Relaxed crystal structures

KGeB3 (R-3m), relaxed in r2SCAN:
{"group": "R-3m", "cell": {"a": 5.224, "c": 17.047}, "sites": [["K", "6c", 0, 0, 0.2129], ["Ge", "6c", 0, 0, 0.4221], ["B", "18h", 0.1127, -0.1127, 0.0413]]}

NaGeB3 (Pa-3), relaxed in r2SCAN:
{"group": "Pa-3", "cell": {"a": 7.875}, "sites": [["Na", "8c", 0.2228, 0.2228, 0.2228], ["Ge", "8c", 0.4126, 0.4126, 0.4126], ["B", "24d", -0.0296, 0.1513, 0.0331]]}

LiGeB3 (Pa-3), relaxed in r2SCAN:
{"group": "Pa-3", "cell": {"a": 7.718}, "sites": [["Li", "8c", 0.2164, 0.2164, 0.2164], ["Ge", "8c", 0.4102, 0.4102, 0.4102], ["B", "24d", -0.0313, 0.1521, 0.0369]]}

GeB3 (Imma), relaxed in r2SCAN:
{"group": "Imma", "cell": {"a": 8.471, "b": 12.801, "c": 6.273}, "sites": [["Ge", "8h", 0, 0.1521, 0.5037], ["Ge", "8i", 0.2262, 0.25, 0.0595], ["B", "16j", 0.1086, 0.1099, 0.0031], ["B", "16j", 0.1749, -0.0015, 0.1551], ["B", "8h", 0, 0.0673, 0.2254], ["B", "8h", 0, 0.072, -0.2197]]}

BaGe2B6 (R3m), relaxed in r2SCAN:
{"group": "R3m", "cell": {"a": 5.149, "c": 17.329}, "sites": [["Ba", "3a", 0, 0, 0.21], ["Ge", "3a", 0, 0, 0.4316], ["Ge", "3a", 0, 0, 0.5893], ["B", "9b", 0.1142, -0.1142, 0.0494], ["B", "9b", -0.1133, 0.1133, -0.0317]]}

CaGe2B6 (R3m), relaxed in r2SCAN:
{"group": "R3m", "cell": {"a": 5.065, "c": 16.312}, "sites": [["Ca", "3a", 0, 0, 0.21], ["Ge", "3a", 0, 0, 0.428], ["Ge", "3a", 0, 0, 0.5787], ["B", "9b", 0.1145, -0.1145, 0.0463], ["B", "9b", -0.1141, 0.1141, -0.0407]]}

KGeB3 (Cmcm), relaxed in r2SCAN:
{"group": "Cmcm", "cell": {"a": 4.324, "b": 12.187, "c": 10.614}, "sites": [["K", "4a", 0, 0, 0], ["K", "4c", 0, 0.2128, 0.25], ["Ge", "8f", 0, 0.318, 0.5042], ["B", "8f", 0, 0.4265, 0.1659], ["B", "8f", 0, 0.4314, 0.6693], ["B", "8g", 0.2042, 0.9921, 0.25]]}
